Relaxed structures from a DFT study of interstitial Co at the Lomer edge dislocation in Ge (Fd-3m)

They can include metastable forms and reference structures, such as a clean host or a free molecule. Learned potentials proposed many of the starting structures, and made any amorphous part.

The defect in the dipole's cell (CoGe560, net moment 1 μB), relaxed in r2SCAN:
561
Lattice="19.962 -20.1924 -2.0262 19.9653 20.1924 1.9898 0 0 16.0607" pbc="T T T"
Ge 33.362 -0.582 -0.057
Ge 20.052 -18.029 -0.021
Ge 18.168 -16.551 -0.019
Ge 22.158 -16.586 -0.023
Ge 20.488 -12.264 -0.013
Ge 24.502 -12.264 -0.02
Ge 16.582 -12.21 -0.014
Ge 12.655 -12.093 -0.012
Ge 10.643 -10.768 -0.01
Ge 14.656 -10.766 -0.013
Ge 18.555 -10.792 -0.015
Ge 22.497 -10.818 -0.019
Ge 26.567 -10.848 -0.022
Ge 8.646 -6.775 -0.007
Ge 12.638 -6.772 -0.012
Ge 16.514 -6.608 -0.013
Ge 20.387 -6.491 -0.019
Ge 24.419 -6.452 -0.023
Ge 28.538 -6.326 -0.019
Ge 32.651 -6.31 -0.02
Ge 10.641 -5.475 -0.009
Ge 6.782 -5.267 -0.007
Ge 14.503 -5.266 -0.011
Ge 18.349 -5.057 -0.017
Ge 22.327 -5.034 -0.02
Ge 26.389 -4.96 -0.024
Ge 34.816 -4.956 -0.012
Ge 30.58 -4.803 -0.017
Ge 9.399 -1.312 -0.009
Ge 11.891 -1.311 -0.009
Ge 5.64 -0.821 -0.003
Ge 15.651 -0.821 -0.014
Ge 1.61 -0.744 -0.001
Ge 19.683 -0.746 -0.016
Ge 23.723 -0.695 -0.02
Ge 37.496 -0.689 -0.031
Ge 27.828 -0.56 -0.024
Ge 19.691 -19.437 1.984
Ge 18.348 -15.135 1.991
Ge 22.341 -15.147 1.978
Ge 20.391 -13.7 1.987
Ge 24.427 -13.735 1.979
Ge 16.514 -13.582 1.992
Ge 10.643 -9.431 1.998
Ge 14.657 -9.424 1.993
Ge 18.554 -9.396 1.991
Ge 22.498 -9.362 1.984
Ge 26.564 -9.347 1.985
Ge 30.607 -9.334 1.987
Ge 8.63 -8.107 2
Ge 12.652 -8.103 1.996
Ge 16.581 -7.979 1.993
Ge 20.483 -7.917 1.989
Ge 24.498 -7.917 1.984
Ge 28.573 -7.836 1.986
Ge 10.643 -4.174 1.999
Ge 6.87 -3.905 2
Ge 14.418 -3.904 1.997
Ge 18.168 -3.64 1.991
Ge 22.149 -3.6 1.987
Ge 26.262 -3.497 1.983
Ge 34.947 -3.495 1.996
Ge 30.599 -3.251 1.979
Ge 8.871 -2.599 1.999
Ge 12.416 -2.601 1.998
Ge 5.193 -2.219 2.004
Ge 16.095 -2.218 1.994
Ge 20.044 -2.154 1.991
Ge 24.064 -2.112 1.988
Ge 37.149 -2.11 1.976
Ge 28.233 -1.975 1.984
Ge 32.971 -1.977 1.971
Ge 8.278 1.972 2.003
Ge 13.017 1.972 1.997
Ge 4.109 2.115 2.006
Ge 17.185 2.114 1.993
Ge 21.205 2.157 1.989
Ge 25.156 2.218 1.985
Ge 36.055 2.217 1.979
Ge 28.837 2.594 1.977
Ge 32.382 2.593 1.98
Ge 10.647 3.241 2.001
Ge 6.307 3.498 2.002
Ge 14.986 3.497 1.998
Ge 19.1 3.603 1.994
Ge 23.082 3.642 1.99
Ge 26.835 3.901 1.981
Ge 34.381 3.904 1.977
Ge 30.61 4.168 1.977
Ge 8.618 7.825 2.006
Ge 12.67 7.828 2.003
Ge 16.752 7.924 1.998
Ge 20.764 7.923 1.991
Ge 24.671 7.975 1.983
Ge 28.601 8.093 1.977
Ge 10.64 9.331 2.009
Ge 14.682 9.347 2.002
Ge 18.752 9.375 1.996
Ge 22.698 9.397 1.987
Ge 26.596 9.418 1.981
Ge 24.737 13.581 1.984
Ge 16.824 13.739 2.004
Ge 20.86 13.701 1.992
Ge 22.9 15.134 1.987
Ge 18.916 15.158 1.998
Ge 20.074 -18.006 3.971
Ge 18.169 -16.553 3.998
Ge 22.171 -16.572 3.983
Ge 20.493 -12.259 3.985
Ge 24.499 -12.27 3.985
Ge 16.582 -12.207 3.997
Ge 12.656 -12.091 4.003
Ge 26.563 -10.856 3.985
Ge 10.643 -10.767 4.005
Ge 14.656 -10.764 4
Ge 18.555 -10.791 3.997
Ge 22.5 -10.815 3.986
Ge 8.647 -6.776 4.008
Ge 12.639 -6.773 4.004
Ge 16.514 -6.609 4.001
Ge 20.388 -6.491 3.996
Ge 24.42 -6.452 3.991
Ge 28.549 -6.315 3.989
Ge 32.659 -6.303 4.001
Ge 10.642 -5.476 4.006
Ge 6.783 -5.267 4.008
Ge 14.503 -5.266 4.004
Ge 18.349 -5.057 3.999
Ge 22.328 -5.034 3.995
Ge 26.392 -4.959 3.991
Ge 34.819 -4.949 4.011
Ge 30.599 -4.781 3.989
Ge 9.399 -1.312 4.006
Ge 11.891 -1.312 4.006
Ge 5.639 -0.821 4.011
Ge 15.651 -0.821 4.001
Ge 1.608 -0.744 4.012
Ge 19.682 -0.746 3.999
Ge 23.722 -0.694 3.995
Ge 37.497 -0.686 3.976
Ge 27.826 -0.559 3.991
Ge 33.382 -0.562 3.982
Ge 7.867 0.556 4.01
Ge 13.423 0.556 4.004
Ge 3.764 0.696 4.012
Ge 17.526 0.696 4
Ge 21.566 0.749 3.996
Ge 25.599 0.821 3.993
Ge 35.612 0.819 3.989
Ge 29.361 1.307 3.987
Ge 31.854 1.307 3.986
Ge 10.648 4.777 4.009
Ge 6.438 4.96 4.01
Ge 14.856 4.96 4.006
Ge 18.919 5.038 4.001
Ge 22.897 5.06 3.997
Ge 26.749 5.26 3.99
Ge 34.471 5.263 3.986
Ge 30.61 5.467 3.987
Ge 8.595 6.307 4.011
Ge 12.698 6.31 4.009
Ge 16.827 6.457 4.006
Ge 20.858 6.498 4.001
Ge 24.738 6.606 3.993
Ge 28.613 6.767 3.989
Ge 32.604 6.769 3.986
Ge 18.755 10.825 4.006
Ge 22.697 10.792 3.995
Ge 26.596 10.758 3.991
Ge 14.683 10.851 4.011
Ge 24.671 12.208 3.992
Ge 16.752 12.275 4.012
Ge 20.767 12.272 4
Ge 12.67 12.369 4.018
Ge 19.101 16.592 4.005
Ge 23.085 16.552 3.996
Ge 21.206 18.038 3.996
Ge 19.736 -19.402 5.971
Ge 18.379 -15.097 5.978
Ge 22.351 -15.137 5.99
Ge 20.412 -13.676 5.99
Ge 24.436 -13.728 5.994
Ge 16.518 -13.576 6.004
Ge 10.644 -9.431 6.013
Ge 14.658 -9.426 6.009
Ge 18.554 -9.398 6.005
Ge 22.493 -9.368 5.997
Ge 26.556 -9.357 5.988
Ge 30.607 -9.329 6.003
Ge 8.631 -8.107 6.015
Ge 12.653 -8.104 6.011
Ge 16.581 -7.98 6.008
Ge 20.481 -7.92 6.003
Ge 24.492 -7.923 5.996
Ge 28.56 -7.85 5.984
Ge 10.644 -4.174 6.014
Ge 6.872 -3.905 6.015
Ge 14.419 -3.905 6.011
Ge 18.167 -3.64 6.006
Ge 22.146 -3.601 6.002
Ge 26.256 -3.497 5.997
Ge 34.952 -3.479 6.021
Ge 30.591 -3.254 5.998
Ge 8.873 -2.599 6.013
Ge 12.416 -2.601 6.013
Ge 5.196 -2.219 6.019
Ge 16.094 -2.218 6.009
Ge 20.042 -2.154 6.006
Ge 24.06 -2.112 6.002
Ge 37.161 -2.096 5.987
Ge 28.227 -1.976 5.997
Ge 32.968 -1.974 5.993
Ge 8.28 1.972 6.016
Ge 13.017 1.971 6.012
Ge 4.113 2.117 6.018
Ge 17.184 2.114 6.008
Ge 21.204 2.157 6.004
Ge 25.153 2.219 6
Ge 36.051 2.207 6.009
Ge 28.837 2.591 5.999
Ge 32.384 2.593 5.992
Ge 10.648 3.241 6.015
Ge 6.309 3.497 6.016
Ge 14.986 3.497 6.013
Ge 19.099 3.603 6.008
Ge 23.081 3.642 6.003
Ge 26.836 3.899 5.999
Ge 34.384 3.903 5.995
Ge 30.609 4.166 5.996
Ge 8.622 7.829 6.017
Ge 12.673 7.83 6.017
Ge 16.753 7.925 6.015
Ge 20.764 7.925 6.01
Ge 24.671 7.975 6.002
Ge 28.601 8.094 6
Ge 10.648 9.339 6.021
Ge 14.683 9.35 6.02
Ge 18.752 9.378 6.018
Ge 22.698 9.397 6.004
Ge 26.596 9.419 6.001
Ge 24.739 13.58 5.999
Ge 16.827 13.744 6.021
Ge 20.862 13.701 6.008
Ge 22.902 15.133 6.003
Ge 18.921 15.16 6.013
Ge 20.094 -17.98 7.97
Ge 22.193 -16.56 7.999
Ge 18.225 -16.485 7.986
Ge 20.493 -12.262 8.008
Ge 24.502 -12.267 8.005
Ge 16.586 -12.21 8.014
Ge 12.658 -12.091 8.019
Ge 10.645 -10.767 8.021
Ge 14.659 -10.766 8.016
Ge 18.557 -10.791 8.013
Ge 22.5 -10.816 8.007
Ge 26.566 -10.849 8.003
Ge 8.646 -6.775 8.023
Ge 12.638 -6.773 8.019
Ge 16.512 -6.61 8.016
Ge 20.383 -6.493 8.01
Ge 24.408 -6.458 8.003
Ge 28.516 -6.344 7.981
Ge 32.656 -6.278 8.026
Ge 10.641 -5.475 8.021
Ge 6.783 -5.266 8.023
Ge 14.502 -5.266 8.019
Ge 18.346 -5.057 8.014
Ge 22.32 -5.035 8.01
Ge 26.374 -4.965 8.002
Ge 30.541 -4.827 7.979
Ge 9.402 -1.312 8.021
Ge 11.893 -1.313 8.021
Ge 5.648 -0.82 8.025
Ge 15.65 -0.821 8.016
Ge 1.624 -0.74 8.023
Ge 19.68 -0.746 8.014
Ge 23.716 -0.694 8.009
Ge 27.813 -0.557 8.002
Ge 33.337 -0.602 8.035
Ge 37.567 -0.631 7.954
Ge 7.873 0.557 8.024
Ge 13.424 0.556 8.019
Ge 3.777 0.7 8.027
Ge 17.525 0.696 8.015
Ge 21.564 0.748 8.011
Ge 25.595 0.821 8.006
Ge 35.624 0.807 8.036
Ge 29.365 1.301 8.008
Ge 31.859 1.304 7.997
Ge 10.65 4.777 8.023
Ge 6.443 4.962 8.022
Ge 14.857 4.959 8.021
Ge 18.921 5.037 8.016
Ge 22.902 5.057 8.013
Ge 26.755 5.257 8.01
Ge 34.474 5.267 7.999
Ge 30.62 5.46 8.009
Ge 8.598 6.31 8.023
Ge 12.699 6.31 8.024
Ge 16.829 6.456 8.021
Ge 20.862 6.494 8.016
Ge 24.742 6.603 8.01
Ge 28.621 6.761 8.009
Ge 32.608 6.772 8
Ge 18.746 10.836 8.028
Ge 22.696 10.793 8.011
Ge 26.594 10.762 8.008
Ge 14.68 10.857 8.028
Ge 24.669 12.21 8.008
Ge 16.741 12.293 8.038
Ge 20.766 12.273 8.015
Ge 12.671 12.382 8.043
Ge 19.106 16.598 8.019
Ge 23.088 16.552 8.011
Ge 21.212 18.04 8.01
Ge 34.812 -4.876 8.079
Ge 19.833 -19.334 10.014
Ge 18.374 -15.111 10.023
Ge 22.349 -15.14 10.017
Ge 20.407 -13.682 10.02
Ge 24.436 -13.729 10.014
Ge 16.521 -13.579 10.024
Ge 10.643 -9.43 10.028
Ge 14.658 -9.426 10.024
Ge 18.554 -9.398 10.022
Ge 22.494 -9.367 10.016
Ge 26.559 -9.349 10.012
Ge 30.598 -9.336 10.012
Ge 8.63 -8.106 10.031
Ge 12.654 -8.103 10.027
Ge 16.582 -7.98 10.024
Ge 20.481 -7.919 10.019
Ge 24.492 -7.92 10.014
Ge 28.564 -7.836 10.008
Ge 10.645 -4.175 10.029
Ge 6.876 -3.906 10.031
Ge 14.417 -3.905 10.027
Ge 18.159 -3.641 10.021
Ge 22.125 -3.603 10.017
Ge 26.201 -3.507 10.011
Ge 30.405 -3.311 9.958
Ge 8.875 -2.598 10.029
Ge 12.417 -2.602 10.028
Ge 5.206 -2.215 10.034
Ge 16.091 -2.218 10.024
Ge 20.031 -2.154 10.021
Ge 24.032 -2.116 10.016
Ge 32.656 -2.092 9.957
Ge 28.146 -1.99 10.006
Ge 37.362 -1.982 9.996
Ge 8.287 1.973 10.032
Ge 13.019 1.971 10.027
Ge 4.128 2.12 10.033
Ge 17.187 2.114 10.023
Ge 21.209 2.156 10.02
Ge 25.164 2.215 10.017
Ge 36.149 2.29 9.978
Ge 28.858 2.584 10.022
Ge 32.413 2.57 10.011
Ge 10.652 3.242 10.03
Ge 6.319 3.502 10.031
Ge 14.988 3.497 10.028
Ge 19.102 3.602 10.024
Ge 23.089 3.639 10.02
Ge 26.852 3.892 10.017
Ge 34.401 3.904 10.006
Ge 30.638 4.152 10.017
Ge 8.62 7.828 10.031
Ge 12.671 7.83 10.031
Ge 16.752 7.924 10.029
Ge 20.765 7.923 10.023
Ge 24.67 7.977 10.016
Ge 28.601 8.096 10.014
Ge 10.642 9.335 10.032
Ge 14.682 9.349 10.033
Ge 18.753 9.374 10.028
Ge 22.697 9.398 10.019
Ge 26.596 9.42 10.015
Ge 24.737 13.582 10.016
Ge 20.86 13.703 10.023
Ge 22.901 15.136 10.019
Ge 18.914 15.158 10.022
Ge 34.747 -3.403 10.127
Ge 16.803 13.772 10.051
Co 35.514 -1.201 11.185
Ge 33.253 -0.794 11.935
Ge 22.189 -16.56 12.034
Ge 18.207 -16.517 12.041
Ge 20.493 -12.262 12.031
Ge 24.501 -12.267 12.024
Ge 16.585 -12.21 12.032
Ge 12.658 -12.091 12.034
Ge 10.644 -10.767 12.035
Ge 14.659 -10.765 12.032
Ge 18.557 -10.791 12.031
Ge 22.499 -10.815 12.025
Ge 26.566 -10.848 12.022
Ge 8.644 -6.775 12.039
Ge 12.637 -6.773 12.035
Ge 16.511 -6.61 12.033
Ge 20.382 -6.493 12.027
Ge 24.408 -6.457 12.024
Ge 28.524 -6.327 12.023
Ge 32.609 -6.329 12.036
Ge 10.64 -5.476 12.037
Ge 6.78 -5.266 12.039
Ge 14.501 -5.266 12.034
Ge 18.345 -5.057 12.029
Ge 22.319 -5.035 12.026
Ge 26.373 -4.964 12.021
Ge 34.745 -4.975 12.037
Ge 30.549 -4.794 12.008
Ge 9.406 -1.313 12.037
Ge 11.895 -1.314 12.037
Ge 5.661 -0.821 12.043
Ge 15.652 -0.82 12.032
Ge 1.655 -0.744 12.042
Ge 19.682 -0.745 12.03
Ge 23.723 -0.695 12.025
Ge 27.831 -0.563 12.02
Ge 7.881 0.559 12.041
Ge 13.425 0.556 12.034
Ge 3.796 0.704 12.044
Ge 17.527 0.696 12.031
Ge 21.568 0.747 12.027
Ge 25.606 0.816 12.024
Ge 35.857 0.964 12.018
Ge 31.933 1.246 12.01
Ge 29.413 1.273 12.011
Ge 10.65 4.777 12.039
Ge 6.444 4.962 12.041
Ge 14.857 4.959 12.036
Ge 18.921 5.037 12.031
Ge 22.902 5.057 12.027
Ge 26.754 5.259 12.02
Ge 34.479 5.264 12.014
Ge 30.621 5.464 12.016
Ge 8.598 6.311 12.039
Ge 12.698 6.311 12.038
Ge 16.829 6.456 12.036
Ge 20.862 6.494 12.03
Ge 24.741 6.605 12.023
Ge 28.621 6.762 12.019
Ge 32.612 6.77 12.017
Ge 18.749 10.828 12.036
Ge 22.694 10.794 12.026
Ge 26.593 10.762 12.022
Ge 14.675 10.855 12.04
Ge 24.668 12.21 12.023
Ge 16.744 12.279 12.04
Ge 20.762 12.273 12.029
Ge 12.656 12.368 12.042
Ge 19.146 16.562 12.045
Ge 23.1 16.555 12.028
Ge 21.226 18.045 12.023
Ge 20.095 -17.988 12.058
Ge 37.75 -0.626 12.072
Ge 19.694 -19.437 14.033
Ge 18.368 -15.113 14.05
Ge 22.35 -15.138 14.043
Ge 20.404 -13.686 14.04
Ge 24.435 -13.727 14.034
Ge 16.517 -13.58 14.04
Ge 10.643 -9.431 14.044
Ge 14.657 -9.426 14.041
Ge 18.553 -9.398 14.039
Ge 22.492 -9.368 14.034
Ge 26.559 -9.349 14.031
Ge 30.592 -9.346 14.038
Ge 8.63 -8.106 14.046
Ge 12.653 -8.104 14.042
Ge 16.581 -7.98 14.04
Ge 20.48 -7.919 14.036
Ge 24.491 -7.921 14.032
Ge 28.564 -7.839 14.031
Ge 10.643 -4.174 14.044
Ge 6.87 -3.905 14.046
Ge 14.419 -3.905 14.043
Ge 18.166 -3.64 14.036
Ge 22.144 -3.601 14.033
Ge 26.251 -3.5 14.028
Ge 34.906 -3.502 14.03
Ge 30.553 -3.285 14.042
Ge 8.871 -2.598 14.044
Ge 12.416 -2.602 14.045
Ge 5.195 -2.217 14.048
Ge 16.094 -2.218 14.039
Ge 20.042 -2.154 14.037
Ge 24.059 -2.113 14.033
Ge 37.149 -2.095 14.015
Ge 28.219 -1.981 14.031
Ge 32.881 -2.04 14.024
Ge 8.285 1.974 14.05
Ge 13.018 1.972 14.042
Ge 17.186 2.114 14.038
Ge 21.209 2.156 14.034
Ge 25.163 2.215 14.03
Ge 28.855 2.578 14.007
Ge 32.409 2.562 14.017
Ge 10.65 3.243 14.047
Ge 6.316 3.501 14.05
Ge 14.988 3.497 14.043
Ge 19.102 3.602 14.039
Ge 23.088 3.639 14.034
Ge 26.851 3.89 14.021
Ge 34.391 3.903 14.022
Ge 30.634 4.145 14.012
Ge 8.62 7.828 14.048
Ge 12.67 7.829 14.047
Ge 16.752 7.924 14.043
Ge 20.765 7.922 14.037
Ge 24.67 7.977 14.03
Ge 28.601 8.096 14.025
Ge 10.642 9.336 14.048
Ge 14.68 9.348 14.046
Ge 18.753 9.373 14.042
Ge 22.696 9.398 14.033
Ge 26.596 9.42 14.029
Ge 24.733 13.583 14.03
Ge 20.853 13.699 14.039
Ge 16.792 13.752 14.043
Ge 22.895 15.135 14.034
Ge 4.123 2.12 14.055
Ge 36.107 2.258 14.078
Ge 18.901 15.15 14.057
Ge 13.424 0.556 16.05
Ge 17.527 0.696 16.046
Ge 21.567 0.748 16.042
Ge 25.601 0.819 16.039
Ge 35.606 0.806 16.035
Ge 29.364 1.306 16.029
Ge 31.855 1.303 16.035
Ge 18.921 5.037 16.046
Ge 22.902 5.057 16.041
Ge 26.755 5.255 16.029
Ge 34.473 5.265 16.03
Ge 30.619 5.456 16.02
Ge 20.862 6.494 16.045
Ge 24.742 6.603 16.035
Ge 28.621 6.759 16.029
Ge 32.606 6.77 16.03
Ge 18.747 10.829 16.048
Ge 22.694 10.792 16.041
Ge 26.593 10.762 16.036
Ge 24.668 12.21 16.038
Ge 20.763 12.271 16.046
Ge 23.083 16.554 16.041
Ge 21.206 18.044 16.04
Ge 7.868 0.556 16.056
Ge 3.767 0.698 16.059
Ge 10.649 4.778 16.055
Ge 6.442 4.963 16.058
Ge 14.856 4.96 16.051
Ge 8.597 6.311 16.056
Ge 12.698 6.311 16.055
Ge 16.828 6.456 16.051
Ge 14.673 10.851 16.055
Ge 16.74 12.28 16.051
Ge 12.646 12.354 16.066
Ge 19.095 16.596 16.051
